Relaxed point defects in Lu3Ga5O12 (Ia-3d)

Each is one defect in a periodic cell, named by the atoms that it adds and removes. Nearby atoms may have rearranged, and its site needn't be the most stable one. Unless it was free, the lattice is the bulk crystal's, which may come from another functional.

Tc in place of one Lu atom (Ga20Lu11O48Tc, charge +4), relaxed in r2SCAN:
80
Lattice="6.0858 6.0858 -6.0858 6.0858 6.0858 6.0858 6.0858 -6.0858 -6.0858" pbc="T T T"
O 12.087 0.448 -10.256
Ga 10.641 0.005 -9.139
Ga 9.142 3.036 -9.106
O 13.307 2.115 -8.827
O 9.481 1.207 -8.425
Ga 12.14 2.99 -7.6
O 8.447 3.388 -7.273
O 7.897 -0.33 -6.774
O 6.77 -4.281 -6.371
O 11.477 1.802 -6.384
O 12.855 4.227 -6.434
Ga 9.118 -1.52 -6.07
Lu 9.101 1.513 -6.075
Lu 15.188 4.572 -6.103
Ga 12.159 6.06 -6.084
Ga 12.163 0.01 -6.042
Ga 9.16 4.555 -6.036
O 6.77 1.858 -5.737
O 10.343 -0.326 -5.396
O 13.984 6.416 -5.404
O 8 5.784 -5.153
O 8.452 -2.769 -4.854
O 14.533 2.692 -4.905
O 9.825 3.338 -4.85
Lu 6.094 -2.951 -4.597
Lu 12.199 3.03 -4.56
Ga 6.056 3.099 -4.574
O 6.399 -0.708 -4.28
O 12.541 0.685 -4.27
O 11.819 5.384 -4.255
O 15.569 4.879 -3.757
O 8.762 1.225 -3.732
O 9.214 7.208 -3.476
O 4.916 2.355 -3.355
O 13.404 8.442 -3.377
O 7.214 4.004 -3.338
Ga 9.141 2.995 -3.056
Ga 9.123 -3 -3.032
Lu 4.566 -0.004 -3.046
Ga 7.578 -0.001 -3.046
Lu 10.654 -0.003 -3.043
Tc 7.609 6.074 -3.032
Ga 10.662 6.087 -3.046
Lu 13.694 6.086 -3.044
O 4.911 -2.355 -2.737
O 10.96 2.352 -2.719
O 13.408 3.731 -2.718
O 9.228 4.951 -2.614
O 8.764 -1.222 -2.358
O 2.735 1.234 -2.346
O 5.989 5.654 -1.918
O 6.398 0.703 -1.812
O 11.82 6.79 -1.836
Lu 6.087 2.935 -1.49
Ga 12.188 3.026 -1.527
Lu 12.2 9.139 -1.532
O 8.45 2.764 -1.242
O 3.8 3.429 -1.231
O 9.825 8.83 -1.242
O 8.004 6.378 -0.963
O 4.218 -0.31 -0.694
O 10.351 0.323 -0.691
O 11.419 4.267 -0.386
Lu 3.037 1.551 -0.112
Ga 9.162 7.613 -0.058
Ga 9.122 1.516 -0.025
Ga 12.159 6.107 -0.007
Lu 9.131 4.527 0.106
O 6.766 4.282 0.272
O 11.481 10.37 0.296
O 5.332 1.818 0.381
O 10.3 6.391 0.686
O 9.885 2.655 1.223
Ga 6.097 3.063 1.522
O 8.818 4.848 2.336
O 4.866 3.727 2.716
Ga 7.64 6.085 3.038
Ga 9.144 9.135 3.015
O 6.455 5.397 4.261
Ga 6.094 6.072 6.04

Tc in place of one Lu atom (Ga20Lu11O48Tc, charge +2, atomic moments summing to 1.9 μB), relaxed in r2SCAN:
80
Lattice="6.0858 6.0858 -6.0858 6.0858 6.0858 6.0858 6.0858 -6.0858 -6.0858" pbc="T T T"
O 12.007 0.653 -10.24
Ga 10.661 0 -9.132
Ga 9.147 3.036 -9.113
O 13.409 2.173 -8.796
O 9.478 1.203 -8.423
Ga 12.178 2.982 -7.609
O 8.445 3.385 -7.277
O 7.898 -0.321 -6.779
O 6.782 -4.27 -6.397
O 11.472 1.8 -6.406
O 12.858 4.229 -6.431
Ga 9.113 -1.517 -6.082
Lu 9.116 1.522 -6.079
Lu 15.203 4.563 -6.099
Ga 12.156 6.066 -6.083
Ga 9.124 4.563 -6.029
O 6.772 1.854 -5.745
O 10.348 -0.329 -5.41
O 13.984 6.405 -5.398
O 7.894 5.749 -5.219
O 8.436 -2.736 -4.862
O 14.531 2.699 -4.901
O 9.831 3.36 -4.847
Lu 6.096 -3.002 -4.589
Lu 12.186 3.031 -4.569
Ga 6.093 3.103 -4.569
O 6.395 -0.697 -4.273
O 12.523 0.683 -4.27
O 11.826 5.377 -4.25
O 15.564 4.881 -3.754
O 8.781 1.223 -3.731
O 9.295 7.193 -3.698
O 4.92 2.369 -3.359
O 7.323 3.911 -3.381
O 13.405 8.438 -3.366
Lu 4.566 -0.001 -3.046
Ga 7.588 -0.001 -3.046
Lu 10.651 -0.001 -3.045
Ga 9.131 3.04 -3.047
Tc 7.608 6.084 -3.046
Ga 10.642 6.085 -3.046
Lu 13.696 6.085 -3.046
O 4.92 -2.371 -2.732
O 10.955 2.364 -2.717
O 13.405 3.732 -2.726
O 8.781 -1.224 -2.36
O 2.737 1.226 -2.35
O 9.296 4.978 -2.393
O 5.922 5.433 -1.939
O 6.395 0.696 -1.819
O 11.826 6.793 -1.843
Lu 6.096 2.999 -1.501
Ga 12.19 3.036 -1.529
Lu 12.187 9.139 -1.523
O 8.436 2.735 -1.229
O 3.772 3.401 -1.22
O 9.831 8.81 -1.244
O 7.894 6.421 -0.873
O 4.212 -0.315 -0.677
O 10.349 0.328 -0.682
O 11.444 4.259 -0.361
Ga 9.125 7.607 -0.063
Lu 3.036 1.541 -0.046
Ga 9.113 1.515 -0.009
Lu 9.121 4.542 0.04
Ga 6.086 6.085 -0.001
Ga 12.156 6.104 -0.009
O 6.782 4.269 0.304
O 11.472 10.369 0.315
O 5.359 1.825 0.356
O 10.298 6.399 0.671
O 9.858 2.684 1.214
Ga 6.105 3.049 1.523
O 8.823 4.858 2.343
O 4.869 3.72 2.711
Ga 3.046 3.044 3.041
Ga 7.63 6.084 3.04
Ga 9.147 9.134 3.021
O 6.437 5.401 4.264
Ga 6.087 6.084 6.081

Tc in place of one Lu atom (Ga20Lu11O48Tc), loosely relaxed in r2SCAN:
80
Lattice="6.0858 6.0858 -6.0858 6.0858 6.0858 6.0858 6.0858 -6.0858 -6.0858" pbc="T T T"
Ga 12.159 0.005 -12.139
O 11.899 0.744 -10.274
Ga 10.672 -0.004 -9.127
Ga 9.143 3.036 -9.115
O 13.435 2.267 -8.784
O 9.458 1.201 -8.421
Ga 12.195 2.988 -7.612
O 8.433 3.37 -7.279
O 7.899 -0.321 -6.779
O 6.783 -4.259 -6.412
O 11.455 1.812 -6.411
O 12.856 4.234 -6.415
Ga 9.111 -1.524 -6.092
Lu 9.118 1.521 -6.079
Lu 15.206 4.558 -6.09
Ga 12.147 6.069 -6.081
Ga 9.094 4.567 -6.032
O 6.77 1.844 -5.753
O 10.338 -0.334 -5.404
O 13.984 6.399 -5.389
O 7.853 5.738 -5.308
O 8.422 -2.719 -4.871
O 14.52 2.709 -4.888
O 9.836 3.366 -4.857
Lu 6.102 -3.05 -4.558
Lu 12.171 3.035 -4.568
Ga 6.108 3.091 -4.557
O 6.395 -0.686 -4.261
O 12.493 0.685 -4.261
O 11.832 5.378 -4.246
O 9.39 7.228 -3.788
O 8.797 1.216 -3.731
O 15.542 4.879 -3.747
O 4.904 2.359 -3.364
O 7.349 3.81 -3.385
O 13.391 8.43 -3.358
Ga 3.057 3.044 -3.054
Lu 4.557 -0.005 -3.041
Ga 7.599 -0.005 -3.041
Lu 10.643 -0.003 -3.041
Ga 9.131 3.07 -3.034
Tc 7.602 6.081 -3.044
Ga 10.618 6.082 -3.041
Lu 13.687 6.084 -3.041
Ga 9.13 9.095 -3.049
O 4.904 -2.367 -2.718
O 10.953 2.359 -2.711
O 13.39 3.735 -2.725
O 8.798 -1.223 -2.352
O 2.722 1.217 -2.358
O 9.392 4.934 -2.294
O 5.813 5.334 -1.895
O 6.394 0.677 -1.822
O 11.832 6.788 -1.837
Lu 6.102 3.045 -1.524
Ga 12.178 3.049 -1.521
Lu 12.171 9.131 -1.515
O 8.421 2.711 -1.213
O 3.737 3.366 -1.211
O 9.834 8.799 -1.226
O 7.855 6.427 -0.771
O 4.213 -0.327 -0.678
O 10.338 0.328 -0.678
O 11.465 4.253 -0.326
Lu 3.015 1.512 0.007
Ga 9.111 1.517 0.011
Lu 9.1 4.567 -0.005
Ga 6.074 6.074 -0.029
Ga 12.147 6.095 -0.002
Ga 9.095 7.598 -0.049
O 5.379 1.827 0.328
O 6.782 4.253 0.33
O 11.454 10.353 0.329
O 10.3 6.406 0.683
O 9.825 2.712 1.214
Ga 6.092 3.03 1.524
O 8.807 4.862 2.362
O 4.867 3.718 2.714
Ga 7.605 6.081 3.045
O 6.406 5.395 4.265

Tc in place of one Lu atom (Ga20Lu11O48Tc, charge +1, atomic moments summing to 1 μB), relaxed in r2SCAN:
80
Lattice="6.0858 6.0858 -6.0858 6.0858 6.0858 6.0858 6.0858 -6.0858 -6.0858" pbc="T T T"
O 11.963 0.675 -10.257
Ga 10.661 -0.001 -9.132
Ga 9.146 3.039 -9.12
O 13.412 2.217 -8.787
O 9.465 1.205 -8.426
Ga 12.186 2.991 -7.609
O 8.441 3.378 -7.284
O 7.903 -0.323 -6.779
O 6.785 -4.267 -6.401
O 11.467 1.81 -6.406
O 12.861 4.236 -6.424
Ga 9.116 -1.521 -6.084
Lu 9.121 1.521 -6.083
Lu 15.207 4.562 -6.094
Ga 6.09 6.082 -6.074
Ga 12.157 6.072 -6.086
Ga 9.116 4.563 -6.038
O 6.776 1.847 -5.752
O 10.348 -0.33 -5.409
O 13.989 6.406 -5.399
O 7.891 5.74 -5.262
O 8.432 -2.731 -4.864
O 14.526 2.706 -4.893
O 9.836 3.361 -4.857
Lu 6.099 -3.032 -4.571
Lu 12.181 3.036 -4.569
Ga 6.101 3.093 -4.568
O 6.399 -0.696 -4.268
O 12.513 0.686 -4.268
O 11.838 5.38 -4.252
O 15.551 4.879 -3.751
O 8.791 1.221 -3.733
O 9.34 7.211 -3.721
O 4.911 2.365 -3.365
O 7.326 3.868 -3.389
O 13.399 8.438 -3.368
Ga 3.06 3.045 -3.058
Lu 4.566 -0.001 -3.046
Ga 7.595 -0.001 -3.046
Lu 10.651 -0.001 -3.045
Ga 9.128 3.057 -3.048
Tc 7.609 6.085 -3.045
Ga 10.642 6.085 -3.046
Lu 13.695 6.085 -3.046
Ga 9.128 9.113 -3.043
O 4.911 -2.366 -2.726
O 10.955 2.363 -2.717
O 13.399 3.732 -2.724
O 8.791 -1.222 -2.358
O 9.341 4.96 -2.371
O 2.733 1.221 -2.35
O 5.877 5.411 -1.921
O 6.399 0.695 -1.824
O 11.838 6.79 -1.841
Lu 6.101 3.031 -1.521
Ga 12.187 3.037 -1.525
Lu 12.182 9.134 -1.524
O 8.432 2.729 -1.227
O 3.762 3.388 -1.216
O 9.836 8.81 -1.235
O 7.891 6.429 -0.83
O 4.22 -0.321 -0.681
O 10.349 0.328 -0.682
O 11.455 4.256 -0.35
Ga 9.116 7.607 -0.054
Lu 3.031 1.524 -0.014
Ga 9.116 1.519 -0.008
Lu 9.119 4.561 0.008
Ga 6.089 6.087 -0.018
Ga 12.157 6.098 -0.006
O 5.369 1.829 0.343
O 6.786 4.266 0.309
O 11.467 10.359 0.316
O 10.306 6.405 0.675
O 9.848 2.695 1.21
Ga 6.101 3.047 1.519
O 8.819 4.863 2.344
O 4.869 3.721 2.71
Ga 7.623 6.084 3.04
O 6.428 5.399 4.262

Tc in place of one Lu atom (Ga20Lu11O48Tc, charge +3, atomic moments summing to 1 μB), loosely relaxed in r2SCAN:
80
Lattice="6.0858 6.0858 -6.0858 6.0858 6.0858 6.0858 6.0858 -6.0858 -6.0858" pbc="T T T"
O 12.065 0.5 -10.253
Ga 10.649 0.001 -9.133
Ga 9.142 3.036 -9.111
O 13.332 2.138 -8.811
O 9.482 1.206 -8.427
Ga 12.147 2.987 -7.599
O 8.448 3.387 -7.277
O 7.898 -0.328 -6.775
O 6.773 -4.277 -6.378
O 11.477 1.802 -6.385
O 12.854 4.23 -6.433
Ga 9.116 -1.519 -6.071
Ga 12.178 0.013 -6.06
Lu 9.111 1.517 -6.079
Lu 15.198 4.568 -6.098
Ga 12.16 6.064 -6.084
Ga 9.154 4.552 -6.033
O 6.769 1.854 -5.741
O 10.35 -0.328 -5.404
O 13.984 6.411 -5.402
O 7.972 5.765 -5.181
O 8.445 -2.757 -4.855
O 14.534 2.695 -4.901
O 9.826 3.338 -4.85
Lu 6.091 -2.968 -4.593
Lu 12.191 3.032 -4.565
Ga 6.063 3.101 -4.578
O 6.398 -0.709 -4.276
O 12.535 0.686 -4.267
O 11.821 5.381 -4.252
O 15.57 4.879 -3.752
O 8.768 1.221 -3.733
O 9.239 7.206 -3.54
O 4.914 2.359 -3.357
O 7.242 3.959 -3.363
O 13.404 8.441 -3.373
Ga 9.125 3.013 -3.06
Ga 9.119 -3.015 -3.029
Lu 4.566 -0.003 -3.046
Ga 7.58 0 -3.045
Lu 10.651 -0.002 -3.045
Tc 7.61 6.083 -3.042
Ga 10.654 6.085 -3.045
Lu 13.696 6.086 -3.046
O 4.911 -2.36 -2.735
O 10.953 2.358 -2.719
O 13.405 3.729 -2.72
O 9.244 4.959 -2.55
O 8.769 -1.22 -2.358
O 2.735 1.23 -2.34
O 5.976 5.592 -1.923
O 6.397 0.707 -1.815
O 11.821 6.789 -1.839
Lu 6.092 2.963 -1.497
Ga 12.187 3.026 -1.528
Lu 12.191 9.137 -1.527
O 8.444 2.753 -1.238
O 3.792 3.421 -1.226
O 9.827 8.832 -1.242
O 7.976 6.402 -0.919
O 4.219 -0.313 -0.689
O 10.353 0.326 -0.687
O 11.426 4.265 -0.382
Lu 3.039 1.545 -0.082
Ga 9.155 7.617 -0.061
Ga 9.117 1.516 -0.021
Ga 12.16 6.106 -0.007
Lu 9.127 4.535 0.075
O 6.772 4.277 0.285
O 11.477 10.369 0.294
O 5.339 1.82 0.376
O 10.304 6.396 0.682
O 9.877 2.662 1.22
Ga 6.1 3.06 1.522
O 8.82 4.853 2.332
O 4.865 3.725 2.713
Ga 7.638 6.085 3.039
Ga 9.144 9.133 3.018
O 6.449 5.398 4.259
Ga 6.097 6.07 6.054

Tc in place of one Lu atom (Ga20Lu11O48Tc, charge +4), loosely relaxed in HSE06:
80
Lattice="6.0858 6.0858 -6.0858 6.0858 6.0858 6.0858 6.0858 -6.0858 -6.0858" pbc="T T T"
O 12.097 0.541 -10.233
Ga 10.648 0.036 -9.16
Ga 9.137 3.03 -9.094
O 13.349 2.161 -8.792
O 9.467 1.207 -8.436
Ga 12.145 2.973 -7.592
O 8.449 3.386 -7.263
O 7.878 -0.325 -6.773
O 6.787 -4.282 -6.386
O 11.488 1.804 -6.359
O 12.853 4.217 -6.432
Ga 9.076 -1.53 -6.077
Lu 9.083 1.522 -6.076
Lu 15.185 4.58 -6.103
Ga 12.164 6.047 -6.077
Ga 12.038 -0.005 -5.997
Ga 9.156 4.545 -6.018
O 6.745 1.869 -5.72
O 10.278 -0.336 -5.371
O 13.989 6.42 -5.423
O 7.957 5.749 -5.202
O 8.433 -2.75 -4.852
O 14.558 2.673 -4.915
O 9.815 3.313 -4.849
Lu 6.106 -3.007 -4.575
Lu 12.22 3.029 -4.568
Ga 6.006 3.101 -4.594
O 6.382 -0.69 -4.271
O 12.549 0.657 -4.281
O 11.833 5.39 -4.254
O 8.754 1.235 -3.704
O 15.592 4.88 -3.746
O 9.205 7.185 -3.578
O 13.398 8.461 -3.381
O 4.949 2.379 -3.333
O 7.11 4.244 -3.31
Ga 10.655 6.11 -3.079
Ga 9.096 -3.013 -3.031
Lu 4.566 -0.041 -3.008
Ga 7.572 -0.003 -3.047
Lu 10.653 -0.032 -3.015
Ga 9.267 2.95 -3.04
Ga 3.066 3.052 -3.048
Tc 7.61 6.015 -2.972
Lu 13.694 6.086 -3.047
O 4.907 -2.388 -2.725
O 11.026 2.325 -2.71
O 13.426 3.728 -2.722
O 9.272 4.912 -2.712
O 8.763 -1.214 -2.363
O 2.75 1.225 -2.357
O 5.946 5.758 -1.875
O 6.398 0.687 -1.803
O 11.799 6.782 -1.84
Lu 6.062 2.915 -1.453
Ga 12.228 3.031 -1.517
Lu 12.204 9.142 -1.541
O 8.457 2.77 -1.278
O 9.822 8.831 -1.254
O 3.782 3.421 -1.211
O 8.106 6.348 -1.197
O 4.223 -0.323 -0.662
O 10.359 0.328 -0.68
O 11.436 4.248 -0.38
Ga 9.211 7.632 -0.062
Ga 0.035 -0.015 -0.034
Lu 3.025 1.529 -0.047
Ga 9.118 1.513 -0.044
Ga 12.152 6.085 -0.012
Lu 9.155 4.491 0.122
O 6.759 4.317 0.267
O 11.484 10.382 0.295
O 5.362 1.836 0.382
O 10.269 6.371 0.661
O 9.854 2.656 1.203
Ga 6.099 3.082 1.525
O 8.818 4.841 2.351
O 4.858 3.718 2.71
Ga 7.646 6.086 3.042
O 6.455 5.4 4.253

Tc in place of one Lu atom (Ga20Lu11O48Tc, charge +3, atomic moments summing to 1 μB), loosely relaxed in HSE06:
80
Lattice="6.0858 6.0858 -6.0858 6.0858 6.0858 6.0858 6.0858 -6.0858 -6.0858" pbc="T T T"
O 12.083 0.478 -10.241
Ga 10.655 0 -9.132
Ga 9.145 3.037 -9.108
O 13.33 2.115 -8.812
O 9.487 1.202 -8.436
Ga 12.15 2.979 -7.602
O 8.456 3.39 -7.271
O 7.898 -0.326 -6.767
O 6.767 -4.278 -6.38
O 11.487 1.802 -6.386
O 12.846 4.225 -6.438
Ga 9.117 -1.517 -6.071
Ga 12.176 0.013 -6.057
Lu 9.112 1.516 -6.078
Lu 15.198 4.567 -6.099
Ga 12.157 6.062 -6.083
Ga 9.153 4.554 -6.026
O 6.76 1.861 -5.739
O 10.348 -0.327 -5.411
O 13.985 6.412 -5.412
O 7.975 5.767 -5.161
O 8.452 -2.753 -4.854
O 14.543 2.692 -4.907
O 9.817 3.339 -4.849
Lu 6.095 -2.97 -4.596
Lu 12.192 3.032 -4.563
Ga 6.065 3.107 -4.575
O 6.398 -0.701 -4.274
O 12.538 0.677 -4.268
O 11.814 5.389 -4.25
O 8.765 1.222 -3.724
O 15.575 4.882 -3.743
O 9.219 7.193 -3.52
O 4.919 2.369 -3.358
O 7.24 3.978 -3.361
O 13.404 8.449 -3.372
Ga 9.127 3.011 -3.06
Ga 9.122 -3.013 -3.03
Lu 4.565 -0.001 -3.046
Ga 7.58 0 -3.046
Lu 10.652 -0.001 -3.045
Tc 7.609 6.082 -3.044
Ga 10.649 6.084 -3.045
Lu 13.693 6.084 -3.046
O 4.917 -2.37 -2.734
O 10.955 2.365 -2.719
O 13.405 3.72 -2.72
O 9.223 4.971 -2.569
O 8.765 -1.221 -2.367
O 2.734 1.228 -2.347
O 5.995 5.611 -1.933
O 6.398 0.699 -1.817
O 11.815 6.781 -1.842
Lu 6.091 2.964 -1.493
Ga 12.186 3.025 -1.529
Lu 12.19 9.138 -1.529
O 8.45 2.751 -1.238
O 3.783 3.423 -1.224
O 9.817 8.83 -1.243
O 7.978 6.401 -0.941
O 4.213 -0.314 -0.678
O 10.35 0.326 -0.679
O 11.434 4.261 -0.381
Lu 3.038 1.551 -0.081
Ga 9.153 7.614 -0.067
Ga 9.118 1.516 -0.021
Ga 12.158 6.108 -0.007
Lu 9.124 4.534 0.074
O 6.766 4.277 0.288
O 11.487 10.369 0.294
O 5.348 1.822 0.377
O 10.299 6.396 0.672
O 9.87 2.663 1.217
Ga 6.098 3.06 1.524
O 8.819 4.856 2.34
O 4.867 3.719 2.714
Ga 7.638 6.085 3.039
Ga 9.146 9.133 3.016
O 6.453 5.407 4.261
Ga 6.094 6.07 6.052

Tc in place of one Lu atom (Ga20Lu11O48Tc, charge +2, atomic moments summing to 1.9 μB), relaxed in HSE06:
80
Lattice="6.0858 6.0858 -6.0858 6.0858 6.0858 6.0858 6.0858 -6.0858 -6.0858" pbc="T T T"
O 12.024 0.634 -10.226
Ga 10.664 -0.001 -9.132
Ga 9.15 3.037 -9.112
O 13.409 2.16 -8.794
O 9.479 1.199 -8.432
Ga 12.18 2.978 -7.612
O 8.452 3.387 -7.272
O 7.899 -0.32 -6.77
O 6.776 -4.27 -6.397
O 11.48 1.802 -6.407
O 12.851 4.225 -6.435
Ga 9.114 -1.516 -6.081
Ga 12.172 0.002 -6.086
Lu 9.117 1.521 -6.079
Lu 15.202 4.561 -6.097
Ga 12.153 6.065 -6.084
Ga 9.123 4.565 -6.025
O 6.765 1.859 -5.743
O 10.348 -0.329 -5.418
O 13.985 6.406 -5.409
O 7.893 5.747 -5.206
O 8.442 -2.734 -4.861
O 14.539 2.696 -4.905
O 9.823 3.36 -4.848
Lu 6.095 -3.007 -4.585
Lu 12.188 3.033 -4.569
Ga 6.094 3.106 -4.565
O 6.398 -0.691 -4.27
O 12.523 0.676 -4.27
O 11.822 5.386 -4.247
O 8.781 1.223 -3.724
O 15.566 4.884 -3.746
O 9.28 7.18 -3.682
O 4.924 2.377 -3.361
O 7.324 3.925 -3.383
O 13.404 8.447 -3.366
Lu 4.566 0 -3.046
Ga 7.591 -0.001 -3.046
Lu 10.65 0 -3.046
Ga 9.132 3.039 -3.048
Tc 7.611 6.085 -3.045
Ga 10.639 6.085 -3.046
Lu 13.693 6.084 -3.046
O 4.924 -2.379 -2.73
O 10.956 2.371 -2.718
O 13.404 3.723 -2.726
O 8.781 -1.224 -2.367
O 2.734 1.223 -2.355
O 9.28 4.989 -2.41
O 5.939 5.451 -1.952
O 6.398 0.688 -1.821
O 11.823 6.785 -1.845
Lu 6.094 3.004 -1.508
Ga 12.189 3.034 -1.53
Lu 12.186 9.136 -1.523
O 8.441 2.734 -1.23
O 3.761 3.401 -1.216
O 9.822 8.809 -1.244
O 7.893 6.423 -0.886
O 4.207 -0.316 -0.668
O 10.347 0.327 -0.674
O 11.456 4.254 -0.36
Ga 9.123 7.605 -0.067
Lu 3.037 1.54 -0.04
Ga 9.115 1.516 -0.012
Lu 9.124 4.546 0.034
Ga 12.153 6.105 -0.008
O 6.775 4.269 0.306
O 11.481 10.368 0.316
O 5.37 1.83 0.355
O 10.292 6.4 0.663
O 9.847 2.684 1.21
Ga 6.102 3.05 1.525
O 8.819 4.86 2.35
O 4.87 3.714 2.713
Ga 3.046 3.045 3.042
Ga 7.627 6.085 3.04
Ga 9.15 9.132 3.02
O 6.437 5.408 4.264
Ga 6.086 6.083 6.08

Tc in place of one Lu atom (Ga20Lu11O48Tc, charge +1, atomic moments summing to 0.9 μB), relaxed in HSE06:
80
Lattice="6.0858 6.0858 -6.0858 6.0858 6.0858 6.0858 6.0858 -6.0858 -6.0858" pbc="T T T"
O 11.98 0.659 -10.247
Ga 10.669 -0.001 -9.132
Ga 9.146 3.039 -9.119
O 13.411 2.207 -8.788
O 9.471 1.201 -8.436
Ga 12.189 2.987 -7.611
O 8.449 3.381 -7.28
O 7.906 -0.323 -6.771
O 6.779 -4.266 -6.406
O 11.476 1.811 -6.408
O 12.853 4.233 -6.428
Ga 9.12 -1.52 -6.085
Lu 9.122 1.52 -6.083
Lu 15.207 4.564 -6.094
Ga 6.092 6.083 -6.073
Ga 12.157 6.073 -6.085
Ga 9.114 4.564 -6.033
O 6.768 1.851 -5.75
O 10.35 -0.329 -5.418
O 13.992 6.409 -5.407
O 7.892 5.741 -5.255
O 8.44 -2.725 -4.865
O 14.536 2.703 -4.898
O 9.827 3.361 -4.857
Lu 6.104 -3.041 -4.574
Lu 12.182 3.037 -4.567
Ga 6.103 3.097 -4.566
O 6.4 -0.69 -4.265
O 12.514 0.678 -4.268
O 11.832 5.389 -4.248
O 8.789 1.221 -3.727
O 15.557 4.883 -3.742
O 9.323 7.2 -3.706
O 4.916 2.374 -3.367
O 7.325 3.876 -3.388
O 13.397 8.446 -3.368
Ga 3.06 3.045 -3.058
Lu 4.565 0 -3.046
Ga 7.597 -0.001 -3.046
Lu 10.651 0 -3.046
Ga 9.125 3.058 -3.049
Tc 7.609 6.085 -3.046
Ga 10.634 6.085 -3.046
Lu 13.694 6.084 -3.046
Ga 9.125 9.112 -3.043
O 4.916 -2.376 -2.726
O 10.954 2.371 -2.717
O 13.398 3.724 -2.723
O 8.789 -1.222 -2.365
O 2.731 1.218 -2.356
O 9.323 4.97 -2.386
O 5.895 5.426 -1.931
O 6.401 0.688 -1.826
O 11.832 6.781 -1.844
Lu 6.102 3.039 -1.518
Ga 12.183 3.038 -1.526
Lu 12.181 9.133 -1.524
O 8.439 2.725 -1.226
O 3.754 3.389 -1.215
O 9.826 8.808 -1.235
O 7.892 6.428 -0.839
O 4.216 -0.322 -0.671
O 10.35 0.329 -0.674
O 11.462 4.253 -0.348
Ga 9.114 7.605 -0.058
Lu 3.029 1.528 -0.006
Ga 9.121 1.52 -0.007
Lu 9.114 4.557 0
Ga 6.092 6.088 -0.019
Ga 12.157 6.097 -0.006
O 5.377 1.831 0.343
O 6.778 4.265 0.315
O 11.476 10.359 0.316
O 10.302 6.405 0.665
O 9.841 2.697 1.209
Ga 6.097 3.046 1.521
O 8.817 4.865 2.351
O 4.868 3.714 2.713
Ga 7.62 6.085 3.04
O 6.428 5.405 4.262

Tc in place of one Lu atom (Ga20Lu11O48Tc), loosely relaxed in HSE06:
80
Lattice="6.0858 6.0858 -6.0858 6.0858 6.0858 6.0858 6.0858 -6.0858 -6.0858" pbc="T T T"
Ga 12.163 0.002 -12.14
O 11.915 0.729 -10.269
Ga 10.682 -0.003 -9.127
Ga 9.143 3.035 -9.117
O 13.43 2.268 -8.785
O 9.464 1.197 -8.432
Ga 12.196 2.99 -7.612
O 8.44 3.371 -7.279
O 7.902 -0.321 -6.773
O 6.776 -4.26 -6.415
O 11.465 1.814 -6.413
O 12.848 4.233 -6.415
Ga 9.114 -1.524 -6.092
Lu 9.12 1.521 -6.081
Lu 15.204 4.558 -6.086
Ga 12.147 6.072 -6.08
Ga 9.093 4.566 -6.034
O 6.762 1.845 -5.754
O 10.34 -0.334 -5.413
O 13.987 6.402 -5.397
O 7.858 5.74 -5.311
O 8.429 -2.714 -4.869
O 14.527 2.707 -4.889
O 9.825 3.368 -4.859
Lu 6.104 -3.056 -4.563
Lu 12.171 3.035 -4.565
Ga 6.111 3.088 -4.556
O 6.398 -0.68 -4.259
O 12.493 0.68 -4.258
O 11.825 5.388 -4.241
O 9.374 7.224 -3.775
O 8.797 1.213 -3.727
O 15.551 4.882 -3.736
O 4.906 2.369 -3.365
O 7.345 3.812 -3.384
O 13.387 8.436 -3.36
Ga 3.056 3.044 -3.051
Lu 4.561 -0.002 -3.041
Ga 7.6 -0.003 -3.041
Lu 10.645 -0.002 -3.042
Ga 9.125 3.069 -3.036
Tc 7.602 6.082 -3.045
Ga 10.606 6.082 -3.042
Lu 13.689 6.081 -3.042
Ga 9.125 9.095 -3.046
O 4.907 -2.375 -2.718
O 10.95 2.369 -2.71
O 13.387 3.727 -2.723
O 8.798 -1.219 -2.356
O 2.722 1.213 -2.365
O 9.374 4.939 -2.309
O 5.83 5.349 -1.9
O 6.397 0.671 -1.823
O 11.825 6.776 -1.842
Lu 6.103 3.049 -1.52
Ga 12.175 3.046 -1.52
Lu 12.17 9.128 -1.518
O 8.427 2.709 -1.212
O 3.731 3.37 -1.21
O 9.824 8.796 -1.223
O 7.859 6.423 -0.771
O 4.21 -0.327 -0.669
O 10.339 0.327 -0.668
O 11.472 4.25 -0.328
Lu 3.014 1.521 0.011
Ga 9.114 1.519 0.009
Lu 9.099 4.561 -0.008
Ga 6.079 6.077 -0.028
Ga 12.147 6.093 -0.003
Ga 9.092 7.596 -0.047
O 5.386 1.829 0.331
O 6.776 4.253 0.332
O 11.465 10.349 0.33
O 10.297 6.405 0.673
O 9.818 2.711 1.213
Ga 6.089 3.033 1.524
O 8.808 4.865 2.369
O 4.864 3.71 2.715
Ga 7.604 6.082 3.045
O 6.408 5.398 4.262
